Relaxed structures from a DFT study of the aqueous equilibrium [TiO(C2H5NO2)(H2O)4]²⁺ ⇌ [Ti(C2H5NO2)(OH)3(H2O)2]⁺ + H⁺; ligand, in any protonation state: glycinate

They can include metastable forms and fragments. Learned potentials proposed many of the starting structures.

A dissolved species (2 C, 13 H, 1 N, 7 O and 1 Ti atoms, charge +2, singlet), relaxed in B3LYP-D4 in a continuum of water:
24
pbc="F F F"
Ti 1.676 -0.029 0.15
N -2.694 -1.206 -0.317
C -2.546 0.073 -1.055
C -1.118 0.585 -1.041
O -0.263 -0.129 -0.403
O -0.86 1.642 -1.635
H -3.672 -1.526 -0.34
H -2.421 -1.111 0.672
H -3.202 0.823 -0.591
H -2.869 -0.081 -2.093
O 3.24 0.548 0.802
O 1.278 -1.492 1.605
O 1.686 1.56 -1.166
O 2.207 -1.335 -0.951
O 0.756 1.236 1.645
H -2.112 -1.952 -0.724
H 3.504 1.381 1.227
H 1.118 -2.407 1.319
H 0.657 -1.304 2.329
H 2.177 2.363 -0.926
H 0.755 1.813 -1.453
H 1.655 -1.996 -1.402
H 1.231 1.424 2.471
H -0.181 1.122 1.875

A dissolved species (2 C, 11 H, 1 N, 6 O and 1 Ti atoms, charge +2, singlet), relaxed in B3LYP-D4 in a continuum of water:
21
pbc="F F F"
Ti 1.415 0.761 -0.342
N -2.266 -1.98 1.006
C -1.4 -1.076 1.798
C -0.366 -0.41 0.937
O 0.451 0.418 1.456
O -0.266 -0.633 -0.299
H -1.727 -2.729 0.548
H -2.964 -2.432 1.615
H -2.023 -0.308 2.277
H -0.898 -1.657 2.584
O 2.655 -0.507 -0.217
O -0.228 2.017 -0.878
O 2.291 2.218 0.174
O 1.562 0.634 -2.396
H -2.781 -1.475 0.27
H 2.692 -1.411 -0.575
H -0.963 1.692 -1.424
H -0.052 2.933 -1.151
H 1.961 3.09 0.45
H 0.874 0.954 -3.005
H 2.033 -0.099 -2.827

A dissolved species (2 C, 13 H, 1 N, 7 O and 1 Ti atoms, charge +2, singlet), relaxed in B3LYP-D4 in a continuum of water:
24
pbc="F F F"
Ti 0.253 0.2 1.199
N -1.334 -0.309 -2.3
C -1.611 1.145 -2.17
C -0.642 1.849 -1.23
O 0.119 1.069 -0.519
O -0.625 3.071 -1.181
H -1.294 -0.782 -1.378
H -0.436 -0.485 -2.77
H -2.627 1.266 -1.768
H -1.57 1.605 -3.165
O -1.012 0.792 2.022
O 2.157 -0.82 0.122
O -0.769 -1.499 0.378
O 0.905 -1.121 2.735
O 1.714 1.528 1.882
H -2.066 -0.767 -2.86
H 2.456 -1.702 0.394
H 2.093 -0.857 -0.846
H -0.226 -2.279 0.164
H -1.54 -1.828 0.874
H 1.504 -1.864 2.549
H 0.248 -1.441 3.375
H 1.651 1.905 2.776
H 2.651 1.324 1.719

A dissolved species (2 C, 13 H, 1 N, 7 O and 1 Ti atoms, charge +2, singlet), relaxed in B3LYP-D4 in a continuum of water:
24
pbc="F F F"
Ti 1.069 -0.313 -1.719
N -1.127 0.201 2.904
C -2.033 0.616 1.809
C -1.355 0.474 0.467
O -0.204 0.045 0.37
O -2.095 0.837 -0.537
H -0.273 0.776 2.935
H -0.832 -0.781 2.806
H -2.329 1.663 1.967
H -2.936 -0.01 1.835
O -0.524 0.404 -2.449
O 2.063 -0.627 -2.97
O 2.371 -1.001 -0.145
O 0.198 -2.229 -1.526
O 1.797 1.614 -1.245
H 3.328 -0.863 -0.246
H -1.596 0.295 3.816
H 1.443 2.046 -0.448
H 2.759 1.757 -1.235
H 0.777 -3.009 -1.569
H -1.554 0.707 -1.417
H -0.408 -2.372 -0.779
H 2.151 -0.758 0.77
H -0.69 0.529 -3.395

A dissolved species (2 C, 11 H, 1 N, 6 O and 1 Ti atoms, charge +2, singlet), relaxed in B3LYP-D4 in a continuum of water:
21
pbc="F F F"
Ti 0.086 -1.113 -1.458
N -0.192 2.645 2.238
C -0.026 2.462 0.776
C -0.014 0.994 0.407
O -0.078 0.104 1.254
O 0.072 0.769 -0.87
H 0.56 2.183 2.769
H -0.177 3.645 2.484
H -0.85 2.971 0.258
H 0.92 2.927 0.466
O 2.105 -1.231 -1.04
O 0.138 -1.086 -3.07
O -1.952 -1.24 -1.168
O 0.075 -3.11 -0.828
H -1.085 2.258 2.573
H 2.724 -1.667 -1.651
H 2.429 -1.385 -0.135
H -2.533 -1.652 -1.832
H -2.339 -1.41 -0.291
H -0.718 -3.534 -0.459
H 0.853 -3.531 -0.424

A dissolved species (2 C, 15 H, 1 N, 8 O and 1 Ti atoms, charge +2, singlet), relaxed in B3LYP-D4 in a continuum of water:
27
pbc="F F F"
Ti -0.891 -0.275 1
N 3.8 1.239 -1.522
C 2.377 0.839 -1.654
C 1.743 0.603 -0.289
O 2.397 0.757 0.742
O 0.509 0.244 -0.372
H 4.354 0.52 -1.037
H 4.226 1.391 -2.446
H 1.838 1.634 -2.185
H 2.327 -0.08 -2.254
O -2.019 -0.982 -0.866
O -1.881 -2.092 1.765
O -0.292 0.205 2.435
O -1.364 1.763 0.277
O 0.487 -1.979 0.815
O -2.947 0.229 1.691
H 3.901 2.112 -0.985
H -2.01 -0.4 -1.643
H -2.926 -1.318 -0.798
H -2.748 -1.87 2.144
H -2.04 -2.81 1.129
H -2.287 2.024 0.123
H -0.877 1.976 -0.536
H 0.7 -2.252 -0.092
H 0.297 -2.791 1.311
H -3.644 0.285 1.016
H -3.03 1.031 2.233

A dissolved species (2 C, 11 H, 1 N, 6 O and 1 Ti atoms, charge +2, singlet), relaxed in B3LYP-D4 in a continuum of water:
21
pbc="F F F"
Ti -0.127 -1.011 1.189
N -1.071 2.662 -1.179
C -0.084 1.92 -2
C 0.371 0.636 -1.339
O -0.179 0.357 -0.204
O 1.216 -0.068 -1.901
H -1.365 3.524 -1.661
H -0.683 2.937 -0.265
H -0.542 1.682 -2.97
H 0.788 2.566 -2.174
O 0.15 0.078 2.563
O 0.447 -2.643 2.369
O 1.148 -1.897 -0.099
O -1.846 -1.446 1.189
H -1.917 2.104 -0.997
H -2.298 -1.972 0.503
H 1.382 -1.339 -0.908
H 1.002 0.471 2.825
H 0.485 -3.532 1.974
H 1.884 -2.478 0.156
H 1.238 -2.551 2.929

A dissolved species (2 C, 13 H, 1 N, 7 O and 1 Ti atoms, charge +2, singlet), relaxed in B3LYP-D4 in a continuum of water:
24
pbc="F F F"
Ti 1.434 -0.244 -0.178
N -3.045 0.016 -0.173
C -2.608 0.696 -1.42
C -1.095 0.698 -1.587
O -0.605 1.178 -2.603
O -0.437 0.187 -0.592
H -2.775 -0.977 -0.164
H -4.069 0.06 -0.075
H -3.071 0.187 -2.275
H -2.968 1.734 -1.391
O 3.202 -0.524 0.968
O 0.897 -2.205 0.315
O 2.116 -0.57 -1.611
O 1.855 1.809 -0.129
O 0.639 0.211 2.052
H -2.632 0.451 0.663
H 3.912 -1.076 0.602
H 3.178 -0.689 1.926
H 0.776 -2.86 -0.394
H 0.212 -2.371 0.985
H 1.762 2.291 0.712
H 2.66 2.141 -0.561
H 0.989 -0.3 2.799
H -0.327 0.155 2.131

A dissolved species (2 C, 13 H, 1 N, 7 O and 1 Ti atoms, charge +2, singlet), relaxed in B3LYP-D4 in a continuum of water:
24
pbc="F F F"
Ti -1.548 -0.992 -0.183
N 1.99 2.078 1.096
C 1.883 1.979 -0.377
C 0.783 1.031 -0.778
O 0.113 0.437 0.079
O 0.618 0.903 -2.052
H 2.759 2.712 1.358
H 2.182 1.164 1.532
H 1.68 2.976 -0.791
H 2.839 1.62 -0.783
O -1.022 -1.229 1.903
O 0.163 -2.347 -0.281
O -1.257 -0.797 -2.038
O -2.665 -2.388 -0.062
O -2.665 0.386 0.113
H 1.127 2.447 1.522
H -0.144 0.219 -2.218
H -0.511 -0.509 2.311
H -1.764 -1.413 2.504
H 0.869 -2.122 -0.909
H 0.603 -2.558 0.559
H -1.107 -1.592 -2.577
H -2.464 -3.337 -0.113
H -2.459 1.332 0.185

A dissolved species (2 C, 15 H, 1 N, 8 O and 1 Ti atoms, charge +2, singlet), relaxed in B3LYP-D4 in a continuum of water:
27
pbc="F F F"
Ti 0.565 -1.09 0.537
N -1.901 1.899 -2.091
C -2.752 1.482 -0.949
C -2.027 0.568 0.026
O -0.809 0.292 -0.241
O -2.662 0.168 1.017
H -2.42 2.526 -2.721
H -1.587 1.092 -2.649
H -3.086 2.384 -0.419
H -3.635 0.962 -1.344
O 2.412 -2.176 -0.013
O -0.497 -0.463 2.301
O -0.334 -2.434 0.353
O 1.7 -1.663 2.326
O 1.887 0.763 0.793
O 0.97 -0.758 -1.612
H 0.442 -0.014 -1.944
H -1.058 2.401 -1.778
H -0.165 0.366 2.686
H 3.199 -1.638 -0.208
H 2.637 -1.892 2.222
H 1.614 -1.161 3.152
H 2.787 0.663 1.14
H 1.954 1.392 0.057
H -1.438 -0.273 2.017
H 1.883 -0.602 -1.901
H 2.32 -2.795 -0.756

A dissolved species (2 C, 11 H, 1 N, 6 O and 1 Ti atoms, charge +2, singlet), relaxed in B3LYP-D4 in a continuum of water:
21
pbc="F F F"
Ti -0.19 0.641 -1.502
N 0.793 -1.784 2.501
C -0.174 -2.072 1.415
C -0.141 -1.012 0.352
O 0.608 -0.002 0.426
O -0.894 -1.117 -0.669
H 0.601 -0.882 2.961
H 1.764 -1.755 2.157
H 0.068 -3.047 0.968
H -1.186 -2.125 1.84
O 1.154 -0.041 -2.446
O -1.472 0.824 -2.72
O 0.844 2.423 -1.402
O -1.451 1.681 -0.125
H 0.744 -2.515 3.226
H 2.101 -0.133 -2.245
H -2.428 0.974 -2.618
H 0.659 3.108 -0.736
H 1.789 2.47 -1.63
H -2.08 2.337 -0.469
H -1.108 2.028 0.716

A dissolved species with 12 outer waters (2 C, 37 H, 1 N, 19 O and 1 Ti atoms, charge +2, singlet), relaxed in B3LYP-D4 in a continuum of water:
60
pbc="F F F"
Ti 0.698 0.739 -1.396
N -3.565 0.024 -0.088
C -3.698 0.891 -1.281
C -2.342 1.305 -1.827
O -1.333 0.729 -1.299
O -2.287 2.151 -2.736
H -4.49 -0.236 0.275
H -3.037 0.511 0.675
H -4.273 1.787 -1.012
H -4.248 0.348 -2.063
O 2.426 1.243 -1.259
O 0.557 -0.766 0.02
O 0.356 2.417 -2.612
O 0.806 -0.478 -2.675
O 0.363 2.037 0.359
H -3.043 -0.856 -0.297
H 2.831 2.115 -0.984
H 1.234 -1.509 0.009
H 0.383 -0.556 0.989
H 0.576 3.271 -2.156
H -0.617 2.464 -2.83
H 0.269 -1.317 -2.854
H 1.065 1.902 1.049
H -0.503 1.912 0.818
O -0.503 -2.72 -2.983
H -1.067 -2.663 -2.179
H 0.232 -3.324 -2.737
O 1.808 -4.138 -2.228
H 2.483 -4.037 -2.919
H 1.738 -5.096 -2.087
O 3.497 3.61 -0.607
H 2.659 4.123 -0.652
H 3.767 3.647 0.324
O 2.337 -2.701 0.065
H 2.217 -3.253 -0.747
H 2.18 -3.301 0.811
O 0.111 -0.244 2.553
H 0.917 0.275 2.761
H 0.032 -1.002 3.184
O -0.578 -2.321 4.161
H -0.223 -3.192 3.928
H -1.466 -2.28 3.733
O -1.828 -2.223 -0.553
H -1.009 -1.761 -0.268
H -1.852 -3.048 -0.044
O 0.898 4.439 -0.902
H 0.556 3.792 -0.246
H 0.38 5.251 -0.794
O -1.905 1.345 1.777
H -2.25 1.923 2.474
H -1.269 0.727 2.223
O 3.822 -0.276 0.622
H 3.433 0.201 -0.145
H 3.452 -1.176 0.533
O -2.963 -1.847 2.803
H -2.758 -2.106 1.891
H -2.963 -0.876 2.778
O 2.272 1.369 2.2
H 2.81 1.987 2.716
H 2.905 0.769 1.73

A dissolved species with 12 outer waters (2 C, 37 H, 1 N, 19 O and 1 Ti atoms, charge +2, singlet), relaxed in B3LYP-D4 in a continuum of water:
60
pbc="F F F"
Ti 0.361 0.653 -0.789
N -3.374 -1.683 -0.538
C -3.835 -0.418 -1.148
C -2.699 0.573 -1.332
O -1.57 0.198 -0.857
O -2.897 1.649 -1.914
H -4.167 -2.357 -0.454
H -2.971 -1.526 0.409
H -4.603 0.035 -0.505
H -4.288 -0.63 -2.126
O 1.947 1.522 -0.747
O 0.582 -0.67 0.784
O -0.23 2.136 -2.15
O 0.731 -0.666 -1.992
O -0.297 1.96 0.737
H -2.62 -2.129 -1.101
H 2.021 2.499 -0.872
H 0.72 -1.63 0.536
H 1.298 -0.442 1.467
H 0.223 3.007 -1.994
H -1.211 2.255 -2.159
H 0.082 -1.405 -2.114
H 0.364 2.201 1.445
H -1.181 1.822 1.174
O 1.444 4.105 -1.469
H 1.983 4.585 -2.15
H 1.19 4.765 -0.807
O -1.994 -1.135 1.922
H -1.065 -1.006 1.634
H -1.958 -1.698 2.709
O -2.688 1.508 1.858
H -2.557 0.544 2.021
H -2.79 1.906 2.736
O -1.029 -2.781 -1.858
H -1.079 -3.471 -2.537
H -0.435 -3.14 -1.159
O 1.58 2.494 2.553
H 1.251 2.683 3.445
H 1.994 1.598 2.61
O 2.549 -0.053 2.357
H 2.794 -0.671 3.087
H 3.253 -0.117 1.662
O 2.982 -2.158 -1.396
H 2.266 -1.582 -1.757
H 3.42 -2.551 -2.167
O -5.597 -3.453 -0.388
H -6.073 -3.404 0.456
H -5.351 -4.388 -0.473
O 2.946 5.289 -3.403
H 2.528 6.06 -3.818
H 3.799 5.619 -3.078
O 4.107 -0.052 0.115
H 3.471 0.607 -0.237
H 3.87 -0.866 -0.381
O 0.925 -3.205 0.052
H 1.775 -3.09 -0.435
H 1.082 -3.875 0.735
O 3.232 -1.743 4.406
H 2.702 -1.595 5.205
H 3.089 -2.679 4.191

A dissolved species with 12 outer waters (2 C, 37 H, 1 N, 19 O and 1 Ti atoms, charge +2, singlet), relaxed in B3LYP-D4 in a continuum of water:
60
pbc="F F F"
Ti -0.543 1.13 0.408
N -1.553 0.254 -3.134
C -2.164 1.602 -3.151
C -1.525 2.545 -2.14
O -0.638 2.013 -1.35
O -1.85 3.725 -2.124
H -1.639 -0.18 -2.192
H -0.533 0.299 -3.363
H -3.235 1.513 -2.918
H -2.063 2.031 -4.157
O -1.846 1.776 1.158
O 1.376 -0.113 -0.761
O -1.508 -0.559 -0.369
O 0.069 -0.078 1.941
O 0.952 2.422 0.998
H -2.012 -0.361 -3.817
H 1.166 -1.066 -0.635
H 1.338 0.033 -1.735
H -0.931 -1.386 -0.404
H -2.357 -0.826 0.092
H 0.916 -0.603 1.907
H -0.629 -0.679 2.357
H 1.084 2.518 1.992
H 1.858 2.213 0.648
O -1.669 -1.769 2.932
H -2.411 -1.748 2.288
H -1.126 -2.554 2.703
O -3.641 -1.274 1.016
H -4.092 -0.43 1.285
H -4.323 -1.85 0.638
O 3.334 1.404 0.272
H 2.797 0.707 -0.184
H 3.995 1.713 -0.365
O 2.313 -1.519 2.103
H 2.723 -1.692 1.241
H 2.873 -0.819 2.518
O -0.115 -4.396 -2.452
H 0.458 -4.204 -3.212
H -1.01 -4.426 -2.826
O 1.836 3.006 -2.413
H 2.613 2.932 -1.838
H 1.078 2.833 -1.822
O 1.561 2.53 3.559
H 2.305 1.885 3.488
H 0.902 2.099 4.124
O 1.237 0.531 -3.446
H 1.558 1.447 -3.263
H 1.827 0.158 -4.119
O 0.168 -2.567 -0.432
H 0.216 -3.047 0.427
H 0.063 -3.239 -1.147
O -4.441 1.183 1.786
H -3.54 1.525 1.572
H -5.04 1.649 1.183
O 0.355 -3.52 2.157
H 0.599 -4.419 2.423
H 1.129 -2.954 2.365
O 3.586 0.757 2.915
H 3.674 1.038 1.972
H 4.476 0.807 3.297

A dissolved species with 12 outer waters (2 C, 37 H, 1 N, 19 O and 1 Ti atoms, charge +2, singlet), relaxed in B3LYP-D4 in a continuum of water:
60
pbc="F F F"
Ti 0.119 0.75 0.098
N -1.639 1.416 -2.884
C -0.737 2.566 -3.123
C 0.613 2.434 -2.429
O 0.789 1.415 -1.637
O 1.474 3.275 -2.654
H -1.864 1.323 -1.877
H -1.206 0.522 -3.196
H -1.228 3.481 -2.762
H -0.571 2.666 -4.204
O -1.436 1.282 0.066
O 2.532 -0.04 0.254
O -0.257 -1.123 -0.839
O 0.092 -0.371 1.804
O 0.862 2.354 1.103
H -2.521 1.537 -3.398
H 2.548 -0.887 0.755
H 2.864 -0.223 -0.659
H -0.343 -1.102 -1.834
H -1.115 -1.51 -0.507
H 0.724 -1.141 1.876
H -0.807 -0.646 2.181
H 0.308 2.74 1.853
H 1.831 2.379 1.355
O -2.83 1.706 2.395
H -2.493 1.631 1.474
H -3.727 2.111 2.338
O -0.407 -1.132 -3.505
H -1.079 -1.752 -3.828
H 0.459 -1.599 -3.621
O 3.238 -3.575 3.756
H 4.192 -3.397 3.761
H 2.937 -3.308 4.639
O 1.369 -3.391 -0.793
H 0.8 -4.176 -0.797
H 0.752 -2.625 -0.764
O -2.289 -0.992 2.65
H -2.655 -0.076 2.641
H -2.582 -1.398 1.806
O 1.949 -2.271 1.72
H 2.412 -2.745 2.453
H 1.817 -2.907 0.985
O 3.156 -0.153 -2.387
H 2.402 0.462 -2.428
H 2.811 -0.984 -2.789
O 1.977 -2.46 -3.345
H 1.844 -2.968 -2.509
H 2.364 -3.076 -3.985
O -0.685 3.291 3.003
H -0.346 3.082 3.887
H -1.512 2.753 2.903
O -5.345 2.843 2.37
H -5.527 3.407 1.601
H -6.049 2.175 2.351
O 3.471 2.16 1.497
H 3.76 1.982 2.405
H 3.343 1.271 1.08
O -2.582 -2.107 0.081
H -3.336 -1.801 -0.45
H -2.641 -3.076 0.063

A dissolved species (2 C, 12 H, 1 N, 7 O and 1 Ti atoms, charge +1, singlet), relaxed in B3LYP-D4 in a continuum of water:
23
pbc="F F F"
Ti 0.706 0.095 -1.241
N -2.04 -0.251 1.223
C -1.575 1.032 1.805
C -0.095 1.297 1.542
O 0.495 0.508 0.711
O 0.447 2.236 2.124
H -1.587 -1.057 1.672
H -3.054 -0.359 1.352
H -2.156 1.846 1.348
H -1.767 1.032 2.885
O 2.818 -0.034 -0.601
O 1.243 -0.677 -2.795
O 0.859 1.843 -1.723
O -1.143 -0.183 -1.357
O 0.837 -2.029 -0.38
H -0.018 -2.487 -0.428
H -1.827 -0.299 0.189
H 1.078 -2.046 0.561
H -1.523 -0.652 -2.117
H 2.97 -0.024 0.358
H 3.339 -0.775 -0.952
H 1.47 -1.601 -2.979
H 0.522 2.586 -1.197

A dissolved species (2 C, 10 H, 1 N, 6 O and 1 Ti atoms, charge +1, singlet), relaxed in B3LYP-D4 in a continuum of water:
20
pbc="F F F"
Ti -0.93 -0.726 1.526
N 1.512 1.839 -1.373
C 1.613 0.45 -1.885
C 0.831 -0.533 -1.03
O 0.202 -0.04 -0.031
O 0.847 -1.732 -1.352
H 0.536 2.167 -1.351
H 2.044 2.487 -1.97
H 1.226 0.427 -2.913
H 2.672 0.159 -1.902
O -2.697 -1.081 1.962
O -1.332 1.356 1.75
O -0.776 -2.571 0.519
O 0.058 -0.983 2.81
H -0.722 1.99 1.335
H 1.882 1.922 -0.416
H -0.169 -2.468 -0.275
H -1.608 -2.959 0.203
H -2.957 -1.361 2.853
H -2.231 1.66 1.543

A dissolved species (2 C, 10 H, 1 N, 6 O and 1 Ti atoms, charge +1, singlet), relaxed in B3LYP-D4 in a continuum of water:
20
pbc="F F F"
Ti 1.027 0.054 -0.292
N -0.744 -0.169 1.04
C -1.649 -1.225 0.558
C -0.903 -2.129 -0.41
O 0.243 -1.649 -0.822
O -1.357 -3.202 -0.789
H -0.353 -0.425 1.951
H -1.249 0.709 1.187
H -2.072 -1.824 1.376
H -2.485 -0.773 0.003
O -0.505 1.096 -1.424
O 2.05 0.239 -1.767
O 2.203 -0.49 0.944
O 1.175 1.973 0.563
H -0.214 1.573 -2.219
H -1.202 1.641 -1.022
H 1.804 0.334 -2.702
H 2.222 -0.449 1.914
H 0.479 2.644 0.451
H 1.531 2.073 1.461

A dissolved species (2 C, 12 H, 1 N, 7 O and 1 Ti atoms, charge +1, singlet), relaxed in B3LYP-D4 in a continuum of water:
23
pbc="F F F"
Ti -0.246 -0.419 -0.419
N 0.697 -0.591 1.584
C -0.261 -0.37 2.674
C -1.344 0.567 2.172
O -1.378 0.682 0.881
O -2.124 1.14 2.935
H 1.149 -1.503 1.673
H 1.445 0.108 1.628
H -0.745 -1.325 2.934
H 0.209 0.033 3.582
O 0.914 1.537 -0.721
O -0.981 -1.88 -0.343
O 0.173 -0.707 -2.599
O 1.81 -1.176 -0.685
O -1.841 0.616 -1.55
H 0.4 2.356 -0.805
H 1.622 1.6 -1.381
H 0.442 0.084 -3.097
H -0.558 -1.101 -3.102
H 2.561 -0.621 -0.416
H 1.955 -1.382 -1.624
H -2.292 1.247 -0.964
H -1.608 1.104 -2.357

A dissolved species with 12 outer waters (2 C, 36 H, 1 N, 19 O and 1 Ti atoms, charge +1, singlet), relaxed in B3LYP-D4 in a continuum of water:
59
pbc="F F F"
Ti 0.564 1.195 -0.549
N -2.339 0.606 1.639
C -2.251 1.986 2.161
C -0.868 2.58 1.943
O -0.014 1.896 1.296
O -0.643 3.71 2.42
H -1.696 -0.011 2.172
H -3.293 0.238 1.725
H -2.987 2.616 1.642
H -2.485 1.988 3.234
O 2.327 0.899 0.583
O 1.261 0.198 -1.885
O 0.921 2.835 -1.197
O -1.284 1 -0.896
O 0.241 -1.12 0.496
H -0.566 -1.563 0.144
H -2.053 0.59 0.626
H 0.127 -1.073 1.473
H -1.568 0.418 -1.64
H 2.279 0.845 1.573
H 3.021 0.26 0.262
H 1.555 -0.742 -1.808
H 0.803 3.676 -0.672
O 1.863 3.548 3.651
H 1.021 3.728 3.174
H 2.545 3.996 3.128
O 4.15 -0.803 -0.408
H 3.551 -1.509 -0.741
H 4.712 -1.234 0.253
O 2.018 -2.361 -1.146
H 1.456 -3 -1.644
H 1.45 -2.07 -0.395
O -1.779 -2.478 -0.795
H -2.582 -2.832 -0.384
H -2.082 -1.862 -1.506
O 0.072 -3.812 -2.407
H -0.649 -3.531 -1.8
H -0.021 -4.785 -2.537
O -0.206 -0.632 3.156
H -0.197 -1.333 3.823
H 0.599 -0.082 3.321
O 0.619 5.062 0.303
H 1.484 5.418 0.555
H 0.25 4.679 1.13
O 2.091 0.868 3.277
H 2.039 1.84 3.48
H 2.835 0.526 3.796
O -2.129 -0.715 -2.847
H -1.475 -1.097 -3.49
H -2.939 -0.537 -3.347
O -0.217 -1.906 -4.344
H -0.517 -2.285 -5.184
H -0.082 -2.68 -3.741
O -2.51 3.452 -1.075
H -2.085 2.561 -1.013
H -3.458 3.276 -0.996
O -0.1 -6.53 -2.864
H 0.229 -7.064 -2.123
H -1.008 -6.845 -3.004

A dissolved species with 12 outer waters (2 C, 36 H, 1 N, 19 O and 1 Ti atoms, charge +1, singlet), relaxed in B3LYP-D4 in a continuum of water:
59
pbc="F F F"
Ti -0.687 -0.417 -1.323
N -2.373 0.546 2.746
C -2.061 1.871 2.161
C -1.57 1.718 0.728
O -1.051 0.588 0.45
O -1.687 2.674 -0.063
H -1.529 -0.069 2.791
H -2.751 0.644 3.695
H -2.96 2.498 2.187
H -1.274 2.355 2.757
O 1.353 -0.205 -0.601
O 0.056 -1.461 -2.607
O -0.714 1.232 -2.162
O -2.478 -0.905 -1.454
O -0.498 -2.095 0.125
H -1.271 -2.706 0.061
H -3.085 0.063 2.146
H -0.385 -1.824 1.071
H -2.663 -1.869 -1.411
H 1.538 0.09 0.333
H 1.91 -0.983 -0.76
H 0.601 -2.26 -2.407
H -1.137 1.939 -1.612
O 1.835 0.704 1.871
H 1.784 1.674 1.639
H 2.745 0.55 2.165
O 4.047 4.598 1.589
H 3.946 5.209 2.336
H 4.775 4.013 1.851
O -4.099 -0.401 0.753
H -3.52 -0.543 -0.036
H -4.593 -1.228 0.854
O -0.067 -1.123 2.647
H 0.245 -1.67 3.384
H 0.646 -0.462 2.472
O 3.949 -3.883 -1.109
H 4.429 -3.05 -1.238
H 4.212 -4.181 -0.224
O -0.201 1.796 -4.813
H 0.555 2.401 -4.79
H -0.39 1.604 -3.865
O 1.232 -3.639 -1.463
H 0.849 -3.199 -0.677
H 2.202 -3.726 -1.303
O -0.494 4.972 1.172
H 0.333 4.438 1.181
H -1.123 4.362 0.742
O 1.708 3.238 1.002
H 1.709 3.103 0.023
H 2.547 3.713 1.207
O 1.617 2.846 -1.741
H 0.898 2.205 -1.925
H 2.425 2.398 -2.036
O -2.54 -3.624 -0.771
H -2.021 -4.286 -1.297
H -3.236 -4.119 -0.315
O -0.874 -5.211 -2.229
H -0.027 -4.773 -1.975
H -0.787 -6.129 -1.934
